Relaxed structures: P43212 SiO2(001) on P-43m Cu3NbS4(100)

1 cell of SiO2(001) on 2 of Cu3NbS4(100), with [100] along [011]; the film is strained by +2.5% and +2.5% in the plane and −3.0% along its normal. The learned potential PET-MAD placed the film on the substrate, for up to three pairs of terminations. DFT then relaxed up to 6 Å on each side of the interface, with the rest of the substrate held and the rest of the film rigid, and the same atoms of each slab alone.

The interface (24 Cu, 8 Nb, 54 O, 32 S and 27 Si atoms), relaxed in r2SCAN+rVV10:
145
Lattice="5.4478 5.4478 0 -5.4478 5.4478 0 0 0 53.76" pbc="T T F"
Cu 2.723 2.729 7.009
S 1.376 1.378 8.169
S -1.334 4.114 8.172
S 1.337 6.786 8.17
S -1.372 9.522 8.167
Nb -2.721 2.725 9.352
Nb 2.727 2.726 9.537
Cu 0 2.785 9.501
Cu -2.665 5.447 9.499
Cu 2.659 5.452 9.5
Cu 0.005 8.108 9.503
S 4.041 6.854 10.752
S 1.407 9.488 10.753
S 1.392 4.055 10.857
S -1.394 6.839 10.858
Cu -2.723 2.725 12.15
Cu 2.723 2.725 12.222
S 1.389 1.389 13.575
S -1.389 4.059 13.575
S 4.058 4.059 13.575
S 1.389 6.837 13.575
Nb -2.724 2.724 14.909
Cu 0 2.724 14.909
Nb 2.724 2.724 14.909
Cu -2.724 5.448 14.909
Cu 2.724 5.448 14.909
Cu 0 8.172 14.909
S -1.389 1.389 16.244
S -4.059 4.059 16.244
S 1.389 4.059 16.244
S -1.389 6.837 16.244
Cu -2.724 2.724 17.633
Cu 2.724 2.724 17.633
S 1.389 1.389 19.022
S -1.389 4.059 19.022
S 4.058 4.059 19.022
S 1.389 6.837 19.022
Nb -2.724 2.724 20.357
Cu 0 2.724 20.357
Nb 2.724 2.724 20.357
Cu -2.724 5.448 20.357
Cu 2.724 5.448 20.357
Cu 0 8.172 20.357
S -1.389 1.389 21.692
S -4.059 4.059 21.692
S 1.389 4.059 21.692
S -1.389 6.837 21.692
Cu 2.701 8.187 22.995
Cu -2.674 8.129 23.226
S -1.386 4.19 24.11
S 1.543 6.828 24.384
S -4.005 6.843 24.622
S -1.358 9.264 24.736
Cu 0.324 3.282 25.101
Nb -2.416 2.683 25.609
Cu -2.491 5.434 25.649
Cu 2.71 5.363 25.681
Cu 0.201 8.036 25.832
Nb 2.605 2.64 26.284
S -3.771 3.995 26.87
S 1.127 4.332 26.867
S -1.063 6.497 27.128
S 4.105 6.59 27.124
Cu 2.448 7.651 28.095
O 2.068 2.103 28.217
Si -2.198 6.849 29.034
O -0.435 10.034 29.021
O 0.963 7.559 29.105
Si 4.039 5.85 29.242
O 2.641 5.297 29.824
Si 0.053 8.639 29.785
O -2.689 5.541 29.869
O -1.362 7.823 30.038
O -0.785 1.64 30.07
O 0.74 3.714 30.856
O 0.933 9.294 31.003
Si -0.523 2.762 31.234
Si -3.119 4.658 31.18
Si 1.912 4.792 31.187
O -1.864 3.653 31.467
O 1.257 6.079 31.916
O 3.1 4.143 32.083
O -3.489 5.641 32.421
O -0.147 1.905 32.549
O -0.438 7.875 32.912
Si 0.673 0.71 33.291
Si 0.686 6.766 33.263
Si -1.34 9.169 33.278
O -0.39 10.428 33.665
O 1.943 7.448 34.028
O -0.021 5.594 34.126
O 3.185 3.316 34.527
O 1.314 1.359 34.617
O -1.662 3.692 34.963
Si 2.648 8.053 35.343
Si 2.009 2.603 35.381
Si -0.398 4.626 35.361
O 0.875 3.7 35.748
O 3.347 6.813 36.11
O 1.489 8.775 36.211
O -0.79 5.57 36.61
O -2.747 7.44 36.7
O -0.407 10.422 37.049
Si 3.949 6.108 37.428
Si 0.522 9.154 37.446
Si -1.503 6.747 37.464
O -0.407 7.881 37.829
O 2.708 5.41 38.193
O -0.782 1.823 38.294
O -3.981 4.095 38.695
O -2.113 6.055 38.784
O 0.866 3.719 39.131
Si -0.4 2.789 39.529
Si -2.806 4.812 39.549
Si 2.002 4.809 39.509
O -1.671 3.718 39.918
O 1.304 6.051 40.276
O 3.161 4.09 40.379
O -0.007 1.842 40.776
O -3.499 5.421 40.868
O -0.385 7.893 41.214
Si -4.738 6.118 41.635
Si 0.797 6.839 41.581
Si -1.324 9.155 41.612
O -0.411 10.441 42.022
O 2.11 7.576 42.186
O 0.164 5.743 42.588
O 3.157 3.319 42.865
O -4.096 6.798 42.939
O -1.799 4.079 43.267
Si -2.772 2.808 43.552
Si 1.932 2.645 43.714
Si -0.396 4.744 43.713
O 0.65 3.565 44.003
O 3.647 7.163 44.297
O 1.34 8.687 44.33
Si 3.761 5.689 44.918
O -0.674 5.736 45.015
O -2.778 7.431 45.033
O -0.185 10.678 45.131
O 2.535 4.854 45.245
Si -1.272 7.145 45.386
Si 0.772 9.422 45.711
O -0.42 8.225 46.109
O -3.651 4.33 46.78

The strained slab of P43212 SiO2(001) alone (54 O and 27 Si atoms), relaxed in r2SCAN+rVV10:
81
Lattice="5.4478 5.4478 0 -5.4478 5.4478 0 0 0 33.6" pbc="T T F"
O 0.951 8.844 7.282
O 4.924 5.463 8.467
Si 0.549 9.539 8.568
Si 3.811 6.292 9.142
O 2.37 5.756 9.418
O 2.352 3.33 9.471
O -3.691 4.767 9.479
O -0.338 8.629 9.679
O -1.286 2.207 9.83
Si -1.779 8.144 10.119
O -1.86 6.554 10.382
Si 1.855 4.594 10.538
Si -2.9 5.333 10.723
O 0.382 3.963 10.772
Si -0.888 3.096 11.151
O 3.298 3.769 11.524
O -2.096 4.116 11.468
O 1.626 5.828 11.693
O -3.945 5.989 11.762
O -0.55 2.052 12.364
O -0.291 7.82 12.492
Si 0.814 6.633 12.815
Si 0.45 0.876 12.907
Si -1.225 9.072 12.918
O -0.392 10.419 13.252
O 1.941 7.439 13.616
O -0.023 5.585 13.713
O 3.183 3.307 14.114
O 1.311 1.35 14.204
O -1.664 3.683 14.55
Si -0.4 4.617 14.948
Si 2.646 8.044 14.931
Si 2.006 2.594 14.969
O 0.873 3.69 15.335
O 3.345 6.804 15.697
O 1.487 8.766 15.799
O -0.792 5.561 16.198
O -2.749 7.43 16.288
O -0.409 10.412 16.636
Si 3.947 6.098 17.015
Si 0.52 9.144 17.034
Si -1.505 6.737 17.051
O -0.409 7.872 17.417
O 2.706 5.4 17.78
O -0.784 1.813 17.881
O -3.983 4.085 18.283
O -2.115 6.046 18.371
O 0.864 3.71 18.718
Si -0.402 2.78 19.117
Si -2.808 4.803 19.136
Si 2 4.8 19.097
O -1.673 3.709 19.506
O 1.302 6.042 19.863
O 3.159 4.08 19.966
O -0.009 1.833 20.363
O -3.501 5.412 20.456
O -0.387 7.884 20.802
Si -4.74 6.109 21.222
Si 0.795 6.829 21.168
Si -1.326 9.146 21.199
O -0.413 10.432 21.609
O 2.108 7.566 21.773
O 0.162 5.734 22.175
O 3.155 3.31 22.452
O -4.098 6.788 22.526
O -1.802 4.07 22.855
Si -2.774 2.798 23.139
Si 1.93 2.636 23.301
Si -0.398 4.735 23.3
O 0.648 3.556 23.591
O 3.645 7.154 23.884
O 1.338 8.678 23.917
Si 3.759 5.679 24.505
O -0.676 5.726 24.603
O -2.78 7.421 24.62
O -0.187 10.669 24.718
O 2.532 4.845 24.833
Si -1.274 7.135 24.973
Si 0.77 9.412 25.298
O -0.422 8.216 25.697
O -3.653 4.321 26.367

The interface (24 Cu, 8 Nb, 54 O, 32 S and 27 Si atoms), relaxed in r2SCAN+rVV10:
145
Lattice="5.4478 5.4478 0 -5.4478 5.4478 0 0 0 53.76" pbc="T T F"
Cu 2.723 2.729 6.933
S 1.376 1.378 8.094
S -1.334 4.114 8.097
S 1.337 6.786 8.095
S -1.372 9.522 8.092
Nb -2.721 2.725 9.277
Cu 0 2.785 9.425
Cu -2.665 5.447 9.424
Cu 2.659 5.452 9.425
Cu 0.005 8.108 9.428
Nb 2.727 2.726 9.462
S 4.041 6.854 10.677
S 1.407 9.488 10.678
S 1.392 4.055 10.782
S -1.394 6.839 10.783
Cu -2.723 2.725 12.074
Cu 2.723 2.725 12.147
S 1.389 1.389 13.499
S -1.389 4.059 13.499
S 4.058 4.059 13.499
S 1.389 6.837 13.499
Nb -2.724 2.724 14.834
Cu 0 2.724 14.834
Nb 2.724 2.724 14.834
Cu -2.724 5.448 14.834
Cu 2.724 5.448 14.834
Cu 0 8.172 14.834
S -1.389 1.389 16.169
S -4.059 4.059 16.169
S 1.389 4.059 16.169
S -1.389 6.837 16.169
Cu -2.724 2.724 17.558
Cu 2.724 2.724 17.558
S 1.389 1.389 18.947
S -1.389 4.059 18.947
S 4.058 4.059 18.947
S 1.389 6.837 18.947
Nb -2.724 2.724 20.282
Cu 0 2.724 20.282
Nb 2.724 2.724 20.282
Cu -2.724 5.448 20.282
Cu 2.724 5.448 20.282
Cu 0 8.172 20.282
S -1.389 1.389 21.616
S -4.059 4.059 21.616
S 1.389 4.059 21.616
S -1.389 6.837 21.616
Cu -2.721 8.109 22.957
Cu 2.606 8.2 23.077
S 1.375 1.379 24.213
S -1.416 9.324 24.315
S 1.303 6.89 24.416
S -1.71 4.11 24.499
Cu -0.047 2.856 25.294
Cu 2.634 5.328 25.388
Nb 2.599 2.679 25.681
Cu -3.051 5.397 25.766
Cu -0.111 8.026 25.766
Nb 2.737 7.945 26.011
S 4.429 6.462 26.138
S 1.205 4.047 26.841
S -1.555 6.699 27.03
S 1.005 9.575 27.01
Cu 1.233 5.999 27.762
O 2.674 7.409 28.063
O 4.908 5.877 28.931
Si 0.221 9.911 29.012
Si -1.154 7.113 29.226
O 0.058 6.144 29.315
Si 3.565 6.754 29.255
O -0.828 8.709 29.325
O 2.563 5.668 29.9
O -4.036 4.565 30.097
O -2.452 6.715 30.107
O -1.373 2.507 30.187
O 0.646 4.048 30.992
Si -3.072 5.507 31.026
Si 1.753 5.202 31.21
Si -0.788 3.415 31.379
O -1.893 4.584 31.656
O 1.13 6.507 31.931
O 2.947 4.529 32.076
O -3.952 6.195 32.191
O -0.538 2.443 32.662
O -0.566 8.338 32.846
Si 0.521 7.202 33.245
Si 0.379 1.239 33.27
Si 3.946 4.154 33.264
O 4.879 5.423 33.644
O 1.764 7.891 34.007
O -0.2 6.037 34.105
O 3.006 3.759 34.506
O 1.135 1.803 34.596
O -1.841 4.136 34.942
Si -2.978 3.048 35.322
Si -0.577 5.069 35.34
Si 1.83 3.046 35.36
O 0.696 4.143 35.727
O 3.169 7.256 36.089
O 1.311 9.218 36.19
O -0.969 6.013 36.589
O -2.926 7.883 36.679
O 4.862 5.417 37.028
Si 3.77 6.551 37.406
Si -1.682 7.19 37.443
Si 0.343 9.597 37.425
O -0.586 8.325 37.808
O 2.529 5.853 38.172
O -0.96 2.266 38.273
O -4.159 4.538 38.674
O -2.291 6.498 38.763
O 0.688 4.162 39.11
Si -0.579 3.232 39.508
Si -2.985 5.255 39.528
Si 1.823 5.253 39.488
O -1.849 4.161 39.897
O 1.125 6.494 40.255
O 2.983 4.533 40.358
O -0.186 2.286 40.755
O -3.677 5.864 40.847
O -0.563 8.336 41.193
Si 0.52 1.104 41.611
Si 3.935 4.141 41.59
Si 0.425 7.106 41.565
O 4.878 5.405 41.995
O -0.377 5.867 42.225
O 1.603 7.717 42.516
O 2.959 3.744 42.81
O 1.067 1.782 42.975
O -1.966 4.028 43.334
Si -0.706 5.05 43.594
Si 1.769 3.074 43.697
Si 2.478 8.291 43.728
O 0.607 4.172 43.974
O 3.308 7.027 44.348
O -1.066 6.182 44.661
O 1.385 8.847 44.837
O 2.463 2.564 45.036
O 4.851 5.134 45.218
Si -1.085 1.219 45.502
Si 0.008 9.153 45.518
Si -2.01 6.921 45.811
O -0.784 8.097 46.334
O -0.685 2.08 46.666
O -2.668 6.008 46.84

The strained slab of P43212 SiO2(001) alone (54 O and 27 Si atoms), relaxed in r2SCAN+rVV10:
81
Lattice="5.4478 5.4478 0 -5.4478 5.4478 0 0 0 33.6" pbc="T T F"
O 3.123 6.862 7.296
O -0.051 10.687 7.888
Si 3.952 6.11 8.326
Si 0.608 9.665 8.862
O 3.34 4.74 9.112
O 0.13 8.198 9.176
O 0.96 5.638 9.36
O -0.933 1.604 9.59
O -3.583 4.748 9.641
O 1.093 3.269 10.004
Si 2.042 4.586 10.043
Si 0.062 6.778 10.018
O -1.525 6.434 10.257
Si -0.375 2.768 10.523
Si -2.489 5.216 10.781
O -1.47 3.954 10.905
O 0.896 6.892 11.393
O 2.747 4.635 11.567
O -0.03 2.132 11.952
O -3.476 5.699 12.024
O -0.699 8.42 12.439
Si 3.814 4.261 12.743
Si 0.67 0.982 12.802
Si 0.416 7.324 12.853
O 4.882 5.418 13.172
O 1.767 7.886 13.536
O -0.197 6.032 13.633
O 3.009 3.754 14.034
O 1.138 1.798 14.124
O -1.838 4.131 14.47
Si -2.975 3.043 14.851
Si 1.833 3.041 14.889
Si -0.574 5.064 14.868
O 0.699 4.138 15.255
O 3.172 7.251 15.617
O 1.313 9.213 15.718
O -0.966 6.008 16.117
O -2.923 7.878 16.207
O 4.865 5.412 16.556
Si 3.773 6.546 16.935
Si -1.679 7.185 16.971
Si 0.346 9.592 16.954
O -0.583 8.32 17.337
O 2.532 5.848 17.7
O -0.958 2.261 17.801
O -4.156 4.533 18.203
O -2.289 6.494 18.291
O 0.69 4.157 18.639
Si -0.576 3.227 19.037
Si 1.826 5.248 19.017
Si -2.982 5.25 19.056
O -1.846 4.157 19.425
O 1.128 6.489 19.783
O 2.985 4.528 19.886
O -0.183 2.281 20.283
O -3.675 5.859 20.376
O -0.561 8.331 20.722
Si 0.523 1.099 21.139
Si 3.937 4.136 21.118
Si 0.428 7.101 21.093
O 4.881 5.4 21.523
O -0.374 5.863 21.753
O 1.606 7.712 22.045
O 2.962 3.739 22.338
O 1.07 1.777 22.504
O -1.963 4.023 22.863
Si -0.703 5.045 23.122
Si 1.771 3.069 23.226
Si 2.481 8.286 23.257
O 0.609 4.167 23.502
O 3.311 7.022 23.876
O -1.063 6.177 24.189
O 1.387 8.842 24.366
O 2.466 2.559 24.564
O 4.854 5.129 24.746
Si -1.083 1.214 25.03
Si 0.01 9.149 25.047
Si -2.007 6.917 25.339
O -0.781 8.092 25.862
O -0.682 2.076 26.194
O -2.665 6.003 26.369
